Relaxed surfaces of KSr3N8 (P4/mmm)

Miller indices refer to the conventional cell with roughly a = 3.9 Å, c = 13.1 Å. A slab's termination, or an adsorbate's site, needn't be the most stable one. Unless it was free, the lattice is the bulk crystal's, which may come from another functional.

A (110) slab (4 K, 32 N and 12 Sr atoms, net moment 2.2 μB), relaxed in r2SCAN+rVV10:
48
Lattice="5.4255 0 0 0 12.7043 0 0 0 23.6982" pbc="T T F"
K 0 0 7.569
N 2.713 0.59 7.583
N 2.713 12.114 7.583
N 0 2.633 7.818
N 0 3.869 7.839
N 2.713 5.729 7.798
N 2.713 6.975 7.798
N 0 8.835 7.839
N 0 10.072 7.818
Sr 2.713 3.226 7.895
Sr 0 6.352 7.918
Sr 2.713 9.478 7.895
K 2.713 0 10.402
N 0 0.585 10.458
N 2.713 2.602 10.474
Sr 0 3.216 10.532
N 2.713 3.864 10.487
N 0 5.721 10.503
Sr 2.713 6.352 10.511
N 0 6.984 10.503
N 2.713 8.84 10.487
Sr 0 9.488 10.532
N 2.713 10.103 10.474
N 0 12.119 10.458
N 2.713 0.585 13.24
N 0 2.602 13.224
Sr 2.713 3.216 13.166
N 0 3.864 13.211
N 2.713 5.721 13.196
Sr 0 6.352 13.187
N 2.713 6.984 13.196
N 0 8.84 13.211
Sr 2.713 9.488 13.166
N 0 10.103 13.224
N 2.713 12.119 13.24
K 0 0 13.297
Sr 0 3.226 15.803
Sr 2.713 6.352 15.78
Sr 0 9.478 15.803
N 2.713 2.633 15.88
N 2.713 3.869 15.86
N 0 5.729 15.9
N 0 6.975 15.9
N 2.713 8.835 15.86
N 2.713 10.072 15.88
K 2.713 0 16.129
N 0 0.59 16.115
N 0 12.114 16.115

A (001) slab (1 K, 8 N and 3 Sr atoms, net moment 0.7 μB), relaxed in r2SCAN+rVV10 with the first 6 atoms held:
12
Lattice="3.8364 0 0 0 3.8364 0 0 0 26.2389" pbc="T T F"
N 0 0 10.978
Sr 1.918 1.918 11.583
N 0 0 12.231
N 1.918 1.918 14.091
Sr 0 0 14.719
N 1.918 1.918 15.347
N 1.918 1.918 7.85
K 0 0 8.364
N 1.918 1.918 9.022
N 0 0 17.21
Sr 1.918 1.918 17.78
N 0 0 18.471

A (112) slab (5 K, 40 N and 15 Sr atoms, net moment 3.3 μB), relaxed in r2SCAN+rVV10:
60
Lattice="5.4255 0 0 0 13.8143 0 0 0 28.477" pbc="T T F"
N 0 2.433 7.826
Sr 2.713 3.12 8.19
N 0 3.588 8.28
N 0 12.405 8.739
K 2.713 12.894 8.99
N 2.713 5.328 9.085
N 0 13.408 9.313
Sr 0 5.824 9.401
N 2.713 6.471 9.582
N 2.713 1.376 10.141
N 0 8.1 10.351
Sr 0 1.93 10.519
N 2.713 2.501 10.732
Sr 2.713 8.689 10.664
N 0 9.227 10.845
N 2.713 11.194 11.333
N 0 4.212 11.512
K 0 11.697 11.673
Sr 2.713 4.768 11.797
N 2.713 12.285 11.798
N 0 5.362 12.033
N 0 0.294 12.682
N 2.713 7.043 12.795
Sr 2.713 0.833 12.915
Sr 0 7.624 13.089
N 0 1.434 13.215
N 2.713 8.202 13.287
N 2.713 3.141 13.971
N 0 10.07 14.029
Sr 0 3.711 14.238
K 2.713 10.618 14.238
N 0 11.166 14.448
N 2.713 4.281 14.506
N 2.713 13.035 15.19
N 0 5.988 15.262
Sr 0 13.612 15.388
Sr 2.713 6.589 15.562
N 2.713 0.379 15.682
N 0 7.128 15.795
N 0 2.06 16.444
Sr 2.713 2.654 16.68
N 2.713 8.951 16.679
K 0 9.539 16.804
N 0 3.21 16.965
N 2.713 10.042 17.144
N 0 12.01 17.632
N 2.713 4.921 17.745
Sr 2.713 12.547 17.813
Sr 0 5.491 17.958
N 0 13.136 18.126
N 2.713 6.046 18.336
N 2.713 0.951 18.895
Sr 0 1.598 19.076
N 0 7.828 19.164
N 2.713 2.094 19.392
K 2.713 8.342 19.487
N 0 8.831 19.738
N 0 3.834 20.197
Sr 2.713 4.302 20.287
N 0 4.988 20.651

A (102) slab (4 K, 32 N and 12 Sr atoms, net moment 0.5 μB), relaxed in r2SCAN+rVV10 with the first 22 atoms held:
48
Lattice="3.8364 0 0 0 14.8415 0 0 0 27.4308" pbc="T T F"
N 1.918 1.925 11.095
N 1.918 9.381 11.117
N 0 13.111 11.128
N 1.918 3 11.745
N 0 6.656 11.712
N 1.918 10.385 11.723
N 0 14.183 11.776
Sr 1.918 5.146 13.041
Sr 0 1.471 13.062
K 0 8.891 13.062
Sr 1.918 12.637 13.083
N 0 3.6 14.348
N 1.918 7.398 14.401
N 0 11.127 14.412
N 1.918 14.783 14.379
N 1.918 1.017 15.029
N 0 4.672 14.996
N 1.918 8.402 15.007
N 0 12.2 15.06
Sr 1.918 3.163 16.325
K 0 6.908 16.346
Sr 0 14.329 16.346
N 1.918 11.773 7.52
N 0 0.196 8.034
N 1.918 3.975 7.982
N 0 7.421 7.996
N 1.918 12.602 8.271
N 0 8.461 8.484
N 0 1.209 8.588
N 1.918 4.961 8.572
K 0 10.915 9.691
Sr 0 3.421 9.917
Sr 1.918 7.084 9.956
Sr 1.918 14.608 9.962
N 0 5.571 11.065
Sr 1.918 10.639 16.365
N 0 1.673 17.635
N 1.918 12.796 17.642
N 0 9.115 17.672
N 1.918 5.307 17.798
N 0 2.732 18.347
N 0 10.217 18.343
N 1.918 13.906 18.283
N 1.918 6.334 18.406
Sr 1.918 1.182 19.377
Sr 1.918 8.65 19.36
Sr 0 12.353 19.399
K 0 4.84 19.863

A (111) slab (4 K, 32 N and 12 Sr atoms, net moment 2.5 μB), relaxed in r2SCAN+rVV10 with the first 18 atoms held:
48
Lattice="5.4255 0 0 2.7127 12.9907 0 0 0 25.7488" pbc="T T F"
N 2.713 0.855 11.101
Sr 5.425 1.446 11.227
N 2.713 2.08 11.362
N 5.425 3.899 11.751
Sr 2.713 4.513 11.882
N 5.425 5.127 12.013
N 2.713 6.945 12.401
Sr 5.425 7.579 12.537
N 2.713 8.17 12.663
N 5.425 10.151 13.086
K 2.713 10.725 13.208
N 5.425 11.298 13.331
N 5.425 0.288 13.754
Sr 2.713 0.88 13.88
N 5.425 1.514 14.015
N 2.713 3.332 14.404
Sr 5.425 3.946 14.535
N 2.713 4.56 14.666
N 5.427 11.577 7.372
K 2.714 12.043 7.674
N 5.426 12.673 7.767
N 5.426 1.492 8.467
Sr 2.713 2.101 8.709
N 5.426 2.698 8.752
N 2.713 4.53 9.137
Sr 5.426 5.094 9.357
N 2.713 5.751 9.383
N 5.426 7.52 9.809
Sr 2.713 8.153 9.99
N 5.426 8.727 10.07
N 2.713 10.745 10.252
K 5.426 11.314 10.44
N 2.713 11.898 10.533
N 5.426 6.383 15.058
Sr 2.713 7.03 15.154
N 5.425 7.605 15.398
N 2.71 9.583 15.822
K 5.423 10.142 16.038
N 2.71 10.719 16.094
Sr 5.424 0.338 16.419
N 5.422 12.736 16.392
N 2.711 0.962 16.631
N 5.425 2.732 17.029
Sr 2.713 3.394 17.065
N 5.426 3.954 17.278
N 2.714 5.82 17.682
Sr 5.427 6.31 17.675
N 2.716 7.038 17.905

A (210) slab (6 K, 48 N and 18 Sr atoms, net moment 2.8 μB), relaxed in r2SCAN+rVV10 with the first 24 atoms held:
72
Lattice="8.5785 0 0 0 12.7043 0 0 0 24.9963" pbc="T T F"
N 2.574 0.587 11.211
Sr 2.574 3.217 11.211
N 2.574 5.724 11.211
N 2.574 6.98 11.211
Sr 2.574 9.488 11.211
N 2.574 12.118 11.211
K 5.147 0 12.069
N 5.147 2.612 12.069
N 5.147 3.865 12.069
Sr 5.147 6.352 12.069
N 5.147 8.84 12.069
N 5.147 10.092 12.069
N 7.721 0.587 12.927
Sr 7.721 3.217 12.927
N 7.721 5.724 12.927
N 7.721 6.98 12.927
Sr 7.721 9.488 12.927
N 7.721 12.118 12.927
K 1.716 0 13.785
N 1.716 2.612 13.785
N 1.716 3.865 13.785
Sr 1.716 6.352 13.785
N 1.716 8.84 13.785
N 1.716 10.092 13.785
N 0.762 0.585 7.529
N 0.762 12.12 7.529
N 0.975 5.74 7.786
N 0.975 6.964 7.786
Sr 1.057 3.248 7.963
Sr 1.057 9.457 7.963
K 3.419 0 8.46
N 3.442 2.614 8.69
N 3.462 3.872 8.701
N 3.462 8.832 8.701
N 3.442 10.091 8.69
Sr 3.449 6.352 8.758
N 6.035 0.585 9.284
N 6.035 12.12 9.284
N 5.985 5.731 9.534
N 5.985 6.974 9.534
Sr 5.93 3.224 9.614
Sr 5.93 9.481 9.614
K 0 0 10.237
N 8.557 2.601 10.276
N 8.556 3.869 10.29
Sr 8.536 6.352 10.276
N 8.556 8.835 10.29
N 8.557 10.103 10.276
N 4.303 0.591 14.748
Sr 4.337 3.211 14.678
N 4.309 5.718 14.693
N 4.309 6.986 14.693
Sr 4.337 9.494 14.678
N 4.303 12.113 14.748
Sr 6.934 6.352 15.372
N 6.893 2.63 15.474
N 6.887 3.865 15.462
N 6.887 8.84 15.462
N 6.893 10.075 15.474
K 6.897 0 15.63
Sr 0.834 3.223 16.236
Sr 0.834 9.481 16.236
N 0.817 5.721 16.321
N 0.817 6.983 16.321
N 0.864 0.593 16.533
N 0.864 12.112 16.533
Sr 3.222 6.352 17.004
N 3.36 2.681 17.215
N 3.337 3.88 17.18
N 3.337 8.824 17.18
N 3.36 10.024 17.215
K 3.43 0 17.392

A (211) slab (6 K, 48 N and 18 Sr atoms, net moment 3.7 μB), relaxed in r2SCAN+rVV10 with the first 27 atoms held:
72
Lattice="8.5785 0 0 -3.4314 12.8196 0 0 0 25.8316" pbc="T T F"
N 3.431 4.748 11.083
Sr -2.574 10.436 11.181
N 3.431 3.507 11.251
N 6.005 7.951 11.516
K 3.431 0.918 11.6
N 6.005 6.706 11.684
N 0 11.15 11.95
Sr 6.005 4.221 12.02
N 0 9.908 12.117
N 6.005 1.615 12.372
N 6.005 0.452 12.529
Sr 0 7.443 12.45
N 0 4.978 12.783
Sr 2.574 10.665 12.881
N 0 3.737 12.951
N 2.574 8.18 13.216
K 0 1.148 13.3
N 2.574 6.936 13.384
N 5.147 11.379 13.65
Sr 2.574 4.451 13.72
N 5.147 10.138 13.818
N 2.574 1.844 14.072
N 2.574 0.682 14.229
Sr 5.147 7.673 14.151
N 5.147 5.208 14.483
Sr -0.858 10.895 14.581
N 5.147 3.966 14.651
K 1.648 0.301 7.844
Sr 4.457 9.739 7.954
N 4.435 7.354 8.2
N 4.42 6.142 8.353
N -1.763 10.651 8.587
N 4.167 1.173 8.816
Sr 4.479 3.742 8.83
N -1.701 9.411 8.776
N 4.153 0 8.971
Sr -1.671 6.961 9.176
N 6.913 4.508 9.471
N 6.888 3.265 9.617
Sr 0.759 10.235 9.566
K 6.793 0.66 9.736
N 0.846 7.725 9.859
N 0.854 6.494 10.035
N 3.406 10.899 10.12
Sr 0.805 4.013 10.427
N 3.404 9.657 10.366
N 0.882 1.391 10.459
N 0.869 0.223 10.631
Sr 3.392 7.19 10.705
N -0.865 8.426 14.971
K 5.154 1.387 15.103
N -0.849 7.169 15.145
N 1.717 11.578 15.287
Sr -0.787 4.683 15.419
N 1.708 10.358 15.456
Sr 1.759 7.886 15.708
N 7.736 2.096 15.906
N 7.704 0.942 16.091
N 1.725 5.427 16.135
Sr 4.222 11.126 16.166
N 1.764 4.199 16.322
N 4.231 8.701 16.573
N 4.228 7.452 16.727
K 1.734 1.617 16.883
Sr 4.217 5.031 16.954
N -1.836 11.784 17.008
N -1.846 10.594 17.147
Sr -1.943 8.155 17.338
N 4.458 2.511 17.741
N 6.719 5.7 17.818
N 6.69 4.528 17.944
N 4.657 1.452 18.063

A (211) slab (6 K, 48 N and 18 Sr atoms, net moment 3.7 μB), relaxed in r2SCAN+rVV10 with the first 28 atoms held:
72
Lattice="8.5785 0 0 -3.4314 12.8196 0 0 0 25.5071" pbc="T T F"
Sr 6.005 4.221 10.829
N 0 9.908 10.926
N 6.005 1.615 11.181
N 6.005 0.452 11.338
Sr 0 7.443 11.259
N 0 4.978 11.592
Sr 2.574 10.665 11.69
N 0 3.737 11.76
N 2.574 8.18 12.025
K 0 1.148 12.109
N 2.574 6.936 12.193
Sr 2.574 4.451 12.529
N 5.147 11.379 12.459
N 5.147 10.138 12.626
N 2.574 1.844 12.881
N 2.574 0.682 13.038
Sr 5.147 7.673 12.959
N 5.147 5.208 13.292
Sr -0.858 10.895 13.39
N 5.147 3.966 13.46
N -0.858 8.41 13.725
K 5.147 1.378 13.809
N -0.858 7.165 13.893
Sr -0.858 4.68 14.229
N 1.716 11.609 14.159
N 1.716 10.367 14.327
N 7.721 2.074 14.581
Sr 1.716 7.902 14.66
N 3.877 0.849 7.406
N 0.56 12.58 7.678
Sr -1.468 6.927 8.033
N 7.028 4.541 8.29
N 7.009 3.348 8.439
K 6.817 0.694 8.513
Sr 0.964 10.084 8.479
N 0.91 7.664 8.693
N 0.936 6.41 8.841
N 3.38 10.937 9.103
Sr 0.944 3.985 9.23
N 0.896 1.335 9.272
N 3.412 9.705 9.296
N 0.859 0.177 9.444
Sr 3.384 7.235 9.69
N 3.447 4.757 9.966
Sr -2.65 10.443 10.022
N 3.435 3.537 10.144
N 6.014 7.949 10.217
K 3.417 0.913 10.322
N 6.014 6.695 10.428
N -0.019 11.153 10.716
N 7.729 0.909 14.777
N 1.725 5.441 15.042
Sr 4.329 11.112 14.999
N 1.721 4.202 15.31
N 4.282 8.594 15.333
N 4.277 7.378 15.535
K 1.726 1.616 15.658
Sr 4.365 4.868 15.84
N -1.746 11.829 15.81
N -1.765 10.593 15.953
Sr -1.803 8.131 16.237
N 4.328 2.293 16.427
N 4.305 1.125 16.578
N 6.822 5.674 16.631
Sr 0.703 11.348 16.618
N 6.902 4.434 16.816
N 0.681 8.916 17.035
N 0.68 7.716 17.187
K 6.891 1.878 17.372
Sr 0.666 5.334 17.451
N 3.307 11.966 17.506
N 3.278 10.817 17.566

A (203) slab (6 K, 48 N and 18 Sr atoms, net moment 1.1 μB), relaxed in r2SCAN+rVV10 with the first 28 atoms held:
72
Lattice="3.8364 0 0 0 27.8937 0 0 0 26.0988" pbc="T T F"
Sr 0 18.942 11.071
N 0 0.796 11.275
N 1.918 5.567 11.33
Sr 1.918 15.294 11.524
N 1.918 24.985 11.702
N 0 1.937 11.792
K 0 11.572 11.944
N 0 21.207 12.097
N 1.918 26.054 12.186
Sr 1.918 7.851 12.364
N 1.918 17.578 12.559
N 0 22.349 12.614
Sr 0 4.203 12.818
N 0 13.952 13.022
N 1.918 18.722 13.077
Sr 1.918 0.556 13.271
N 1.918 10.247 13.45
N 0 15.093 13.539
K 0 24.728 13.692
N 0 6.469 13.844
N 1.918 11.315 13.934
Sr 1.918 21.006 14.112
N 1.918 2.84 14.306
N 0 7.61 14.361
Sr 0 17.359 14.565
N 1.918 3.984 14.824
N 0 27.107 14.769
Sr 1.918 13.711 15.019
N 1.918 26.929 7.837
N 0 2.395 7.974
K 0 13.27 8.234
Sr 1.918 16.948 8.275
N 0 3.482 8.384
N 1.918 27.845 8.481
N 0 22.739 8.765
Sr 1.918 9.49 9.144
N 1.918 19.204 9.173
N 0 23.812 9.157
N 0 15.569 9.407
Sr 0 5.753 9.554
N 1.918 20.292 9.668
N 1.918 11.896 9.829
Sr 1.918 2.17 9.919
N 0 16.705 10.017
K 0 26.352 10.118
N 0 8.041 10.348
N 1.918 12.987 10.317
N 1.918 4.397 10.829
Sr 1.918 22.539 10.785
N 0 9.213 10.876
N 0 0.39 15.278
N 1.918 23.317 15.36
K 0 9.98 15.554
N 0 19.66 15.57
Sr 1.918 6.262 15.696
N 1.918 24.407 15.843
N 1.918 15.918 16.057
N 0 20.801 16.144
Sr 0 2.599 16.213
N 0 12.455 16.536
Sr 1.918 26.862 16.467
N 1.918 17.108 16.596
N 0 13.55 16.993
N 0 5.001 17.239
N 1.918 8.453 17.17
Sr 1.918 19.363 17.356
K 0 23.037 17.43
N 1.918 1.16 17.683
N 0 6.078 17.656
Sr 0 15.844 17.794
N 1.918 9.33 17.862
N 1.918 2.229 18.139

A (113) slab (5 K, 40 N and 15 Sr atoms, net moment 3.4 μB), relaxed in r2SCAN+rVV10 with the first 25 atoms held:
60
Lattice="5.4255 0 0 2.7127 15.0874 0 0 0 28.732" pbc="T T F"
Sr 2.713 3.886 12.082
N 2.713 14.36 12.349
N 5.425 4.414 12.42
Sr 5.425 14.869 12.675
N 2.713 10.204 12.908
N 5.425 0.328 13.024
K 5.425 10.698 13.224
N 2.713 5.98 13.423
N 2.713 11.192 13.54
Sr 5.425 6.526 13.773
N 2.713 1.894 14.027
N 2.713 7.035 14.099
Sr 5.425 2.422 14.366
N 5.425 12.897 14.633
N 2.713 2.951 14.705
Sr 2.713 13.406 14.959
N 5.425 8.74 15.192
N 5.425 13.952 15.309
K 2.713 9.234 15.508
N 5.425 4.517 15.708
N 5.425 9.728 15.825
Sr 2.713 5.063 16.057
N 5.425 0.43 16.312
N 5.425 5.572 16.384
Sr 2.713 0.959 16.65
N 5.426 2.179 7.848
N 2.713 13.279 8.246
Sr 2.714 2.804 8.323
K 5.426 13.843 8.353
N 5.426 3.245 8.479
N 2.714 14.214 8.933
N 2.713 4.863 9.525
Sr 5.426 5.303 9.91
N 2.715 0.767 9.958
N 2.713 5.921 10.184
Sr 5.427 1.237 10.441
N 5.418 11.865 10.412
N 2.714 1.778 10.728
K 2.707 12.198 10.934
N 5.42 12.798 11.116
N 5.426 7.426 11.178
Sr 2.713 7.945 11.607
N 5.426 3.349 11.746
N 5.426 8.457 11.856
N 2.713 11.479 16.883
N 5.426 1.501 16.979
Sr 5.426 12.005 17.139
N 2.714 7.189 17.586
N 2.713 12.511 17.563
K 5.427 7.666 17.892
N 2.713 3.08 17.968
Sr 5.426 3.547 18.217
N 2.714 8.103 18.295
N 5.426 14.052 18.569
N 2.713 4.143 18.659
Sr 2.713 14.646 18.835
N 2.713 0.031 19.22
N 5.426 1.641 20.211
Sr 2.713 2.134 20.393
N 5.426 2.756 20.768

A (101) slab (3 K, 24 N and 9 Sr atoms, net moment 1.6 μB), relaxed in r2SCAN+rVV10 with the first 15 atoms held:
36
Lattice="3.8364 0 0 0 13.2709 0 0 0 26.7292" pbc="T T F"
N 0 7.353 11.242
Sr 1.918 1.416 11.453
N 0 8.552 11.604
N 1.918 3.816 12.178
K 0 11.053 12.359
N 1.918 5.018 12.541
N 0 0.282 13.114
Sr 1.918 7.419 13.265
N 0 1.482 13.476
N 1.918 9.937 14.026
Sr 0 3.863 14.195
N 1.918 11.06 14.365
N 0 6.244 14.914
Sr 1.918 0.307 15.125
N 0 7.443 15.277
Sr 1.918 2.67 8.042
K 0 12.272 8.423
N 1.918 5.02 8.616
N 1.918 6.182 8.946
N 0 1.41 9.356
N 0 2.622 9.79
Sr 1.918 8.497 9.817
N 1.918 11.048 10.158
Sr 0 4.996 10.538
N 1.918 12.187 10.504
N 1.918 2.631 15.878
K 0 9.927 16.14
N 1.918 3.875 16.213
Sr 1.918 6.211 16.802
N 0 12.497 16.786
N 0 0.362 17.116
Sr 0 2.776 17.604
N 1.918 8.61 17.98
N 0 5.115 18.489
N 1.918 9.57 18.547
N 0 6.249 18.768

A (201) slab (6 K, 48 N and 18 Sr atoms, net moment 3.1 μB), relaxed in r2SCAN+rVV10 with the first 27 atoms held:
72
Lattice="3.8364 0 0 0 25.6966 0 0 0 27.0278" pbc="T T F"
N 1.918 11.123 11.573
N 1.918 12.283 11.749
K 0 24.551 11.661
N 0 1.437 12.051
Sr 1.918 14.883 12.141
N 0 2.676 12.238
N 1.918 17.363 12.516
Sr 0 5.135 12.609
N 1.918 18.605 12.703
N 0 7.595 12.981
Sr 1.918 21.084 13.077
N 0 8.834 13.168
N 1.918 23.685 13.47
K 0 11.416 13.558
N 1.918 24.845 13.645
N 0 13.999 13.948
Sr 1.918 1.749 14.038
N 0 15.238 14.135
N 1.918 4.228 14.412
Sr 0 17.697 14.506
N 1.918 5.47 14.6
N 0 20.157 14.877
Sr 1.918 7.949 14.974
N 0 21.396 15.064
N 1.918 10.55 15.367
N 1.918 11.71 15.542
K 0 23.978 15.454
N 1.918 12.203 7.244
N 1.918 13.275 7.61
N 0 2.112 8.351
N 0 3.268 8.496
Sr 1.918 15.625 8.655
N 1.918 18.074 8.792
N 1.918 19.268 8.968
Sr 0 5.698 9.088
N 0 8.161 9.263
N 0 9.331 9.429
N 1.918 24.271 9.495
K 0 12.014 9.558
Sr 1.918 21.641 9.573
N 1.918 25.401 9.68
N 0 14.57 10.09
Sr 1.918 2.344 10.321
N 0 15.834 10.349
N 1.918 4.777 10.599
Sr 0 18.308 10.731
N 1.918 6.055 10.79
N 0 20.744 11.096
Sr 1.918 8.494 11.241
N 0 22.02 11.263
N 0 0.842 15.834
Sr 1.918 14.335 15.892
N 0 2.105 16.01
N 1.918 16.788 16.308
Sr 0 4.543 16.381
N 1.918 18.059 16.508
N 0 7.013 16.787
Sr 1.918 20.539 16.864
N 0 8.273 17.063
N 1.918 23.101 17.426
K 0 10.864 17.491
Sr 1.918 1.157 17.596
N 1.918 24.287 17.611
N 0 13.525 17.719
N 0 14.703 17.875
Sr 0 17.178 18.026
N 1.918 3.594 18.135
N 1.918 4.79 18.289
Sr 1.918 7.205 18.527
N 0 19.578 18.641
N 0 20.75 18.856
K 0 23.285 19.466

A (100) slab (3 K, 24 N and 9 Sr atoms, net moment 0.9 μB), relaxed in r2SCAN+rVV10 with the first 12 atoms held:
36
Lattice="3.8364 0 0 0 12.7043 0 0 0 25.151" pbc="T T F"
K 0 0 11.616
N 0 2.612 11.616
N 0 3.865 11.616
Sr 0 6.352 11.616
N 0 8.84 11.616
N 0 10.092 11.616
N 1.918 0.587 13.535
Sr 1.918 3.217 13.535
N 1.918 5.724 13.535
N 1.918 6.98 13.535
Sr 1.918 9.488 13.535
N 1.918 12.118 13.535
K 0 0 7.616
N 0 2.686 7.75
N 0 3.874 7.805
N 0 8.83 7.805
N 0 10.018 7.75
Sr 0 6.352 8.055
N 1.918 0.596 9.579
N 1.918 12.108 9.579
Sr 1.918 3.207 9.717
N 1.918 5.708 9.691
N 1.918 6.996 9.691
Sr 1.918 9.497 9.717
N 0 2.588 15.507
N 0 3.876 15.467
Sr 0 6.352 15.456
N 0 8.828 15.467
N 0 10.116 15.507
K 0 0 15.582
Sr 1.918 3.234 17.113
Sr 1.918 9.47 17.113
N 1.918 5.749 17.353
N 1.918 6.956 17.353
N 1.918 0.58 17.656
N 1.918 12.124 17.656

A (203) slab (6 K, 48 N and 18 Sr atoms, net moment 2.6 μB), relaxed in r2SCAN+rVV10 with the first 31 atoms held:
72
Lattice="3.8364 0 0 0 27.8937 0 0 0 27.383" pbc="T T F"
Sr 1.918 15.294 11.524
N 1.918 24.985 11.702
N 0 1.937 11.792
K 0 11.572 11.944
N 0 21.207 12.097
N 1.918 26.054 12.186
Sr 1.918 7.851 12.364
N 1.918 17.578 12.559
N 0 22.349 12.614
Sr 0 4.203 12.818
N 0 13.952 13.022
N 1.918 18.722 13.077
Sr 1.918 0.556 13.271
N 1.918 10.247 13.45
N 0 15.093 13.539
K 0 24.728 13.692
N 0 6.469 13.844
N 1.918 11.315 13.934
Sr 1.918 21.006 14.112
N 1.918 2.84 14.306
N 0 7.61 14.361
Sr 0 17.359 14.565
N 1.918 3.984 14.824
N 0 27.107 14.769
Sr 1.918 13.711 15.019
N 1.918 23.402 15.197
N 0 0.355 15.286
K 0 9.99 15.439
N 0 19.624 15.591
N 1.918 24.471 15.681
Sr 1.918 6.268 15.859
N 1.918 26.946 7.895
N 0 2.46 7.952
N 0 3.54 8.389
N 1.918 27.889 8.503
N 1.918 19.333 9.238
Sr 0 5.739 9.585
N 1.918 12.082 9.6
N 0 15.527 9.644
N 1.918 20.403 9.693
Sr 1.918 2.22 9.923
N 0 16.597 10.096
K 0 26.388 10.113
N 1.918 13.027 10.197
N 0 8.068 10.39
N 1.918 4.467 10.812
N 0 9.142 10.884
Sr 1.918 22.598 10.895
Sr 0 18.973 11.159
N 0 0.791 11.253
N 1.918 5.655 11.311
N 1.918 15.973 16.047
N 0 20.772 16.145
Sr 0 2.602 16.291
N 0 12.345 16.512
N 1.918 17.147 16.547
Sr 1.918 26.912 16.553
N 0 13.514 17.045
N 1.918 8.566 17.071
K 0 23.08 17.311
N 0 4.856 17.356
Sr 1.918 19.333 17.401
N 1.918 9.657 17.56
N 1.918 1.213 17.713
Sr 0 15.814 17.839
N 0 5.985 17.97
N 1.918 2.322 18.189
Sr 1.918 12.062 18.245
N 0 18.115 18.958
Sr 1.918 4.563 19.089
K 0 8.28 19.155
N 0 19.237 19.296

A (210) slab (6 K, 48 N and 18 Sr atoms, net moment 2.4 μB), relaxed in r2SCAN+rVV10 with the first 30 atoms held:
72
Lattice="8.5785 0 0 0 12.7043 0 0 0 25.8541" pbc="T T F"
N 2.574 0.587 11.211
Sr 2.574 3.217 11.211
N 2.574 5.724 11.211
N 2.574 6.98 11.211
Sr 2.574 9.488 11.211
N 2.574 12.118 11.211
K 5.147 0 12.069
N 5.147 2.612 12.069
N 5.147 3.865 12.069
Sr 5.147 6.352 12.069
N 5.147 8.84 12.069
N 5.147 10.092 12.069
N 7.721 0.587 12.927
Sr 7.721 3.217 12.927
N 7.721 5.724 12.927
N 7.721 6.98 12.927
Sr 7.721 9.488 12.927
N 7.721 12.118 12.927
K 1.716 0 13.785
N 1.716 2.612 13.785
N 1.716 3.865 13.785
Sr 1.716 6.352 13.785
N 1.716 8.84 13.785
N 1.716 10.092 13.785
N 4.289 0.587 14.643
Sr 4.289 3.217 14.643
N 4.289 5.724 14.643
N 4.289 6.98 14.643
Sr 4.289 9.488 14.643
N 4.289 12.118 14.643
N 1.077 5.793 7.93
Sr 1.069 3.361 7.964
N 1.091 6.971 7.959
K 3.451 12.695 8.488
N 3.411 2.619 8.696
N 3.491 3.874 8.716
Sr 3.592 6.326 8.796
N 3.641 8.861 8.772
N 3.609 10.045 8.752
N 6.01 0.559 9.368
N 6.036 12.087 9.372
N 6.045 5.729 9.549
Sr 5.949 3.194 9.588
N 6.071 6.975 9.558
Sr 6.149 9.472 9.615
N 0.02 2.6 10.227
K 0.012 12.694 10.203
N 8.577 3.866 10.32
Sr 8.542 6.352 10.394
N 0.013 10.085 10.431
N 0.001 8.853 10.473
N 6.862 2.628 15.395
N 6.857 3.863 15.416
Sr 6.904 6.356 15.419
K 6.862 0.003 15.602
N 6.847 8.829 15.56
N 6.881 10.101 15.586
Sr 0.719 3.233 16.269
N 0.802 5.721 16.297
N 0.841 6.968 16.291
Sr 0.925 9.49 16.252
N 0.8 0.578 16.579
N 0.836 12.114 16.557
Sr 3.267 6.38 17.027
N 3.239 2.674 17.088
N 3.254 3.862 17.089
N 3.396 8.839 17.131
N 3.414 10.1 17.161
K 3.454 0.015 17.414
Sr 5.793 9.391 17.878
N 6.15 11.87 18.292
N 6.249 0.288 18.46

A (103) slab (4 K, 32 N and 12 Sr atoms, net moment 1.1 μB), relaxed in r2SCAN+rVV10 with the first 21 atoms held:
48
Lattice="3.8364 0 0 0 17.1424 0 0 0 29.1118" pbc="T T F"
N 1.918 3.885 12.134
Sr 1.918 15.663 12.451
N 1.918 10.268 12.741
N 0 7.48 12.802
Sr 0 2.132 13.134
N 1.918 11.138 13.528
N 0 13.927 13.466
Sr 1.918 5.743 13.818
N 1.918 0.379 14.134
N 0 14.855 14.307
K 0 9.415 14.556
N 0 3.975 14.804
N 1.918 1.309 14.977
Sr 1.918 13.087 15.294
N 0 4.904 15.645
N 1.918 7.693 15.584
Sr 0 16.699 15.978
N 0 11.351 16.31
N 1.918 8.562 16.371
Sr 1.918 3.168 16.661
N 1.918 14.945 16.978
N 0 1.635 8.047
N 0 2.609 8.692
N 1.918 5.626 8.663
K 0 14.798 8.654
N 1.918 6.507 9.424
N 1.918 13.167 9.68
Sr 1.918 1.076 9.843
Sr 0 4.669 10.372
N 0 16.501 10.537
N 1.918 13.944 10.576
Sr 1.918 8.216 11.25
N 1.918 2.939 11.303
N 0 0.232 11.458
K 0 12.118 11.609
N 0 6.516 11.955
N 0 12.301 17.175
K 0 6.75 17.46
N 0 1.468 17.613
N 1.918 15.927 17.8
Sr 1.918 10.572 17.875
N 0 2.365 18.5
N 1.918 4.887 18.644
Sr 0 14.249 18.622
Sr 1.918 0.645 19.313
N 1.918 5.61 19.501
N 0 16.092 20.385
N 0 17.052 21.048
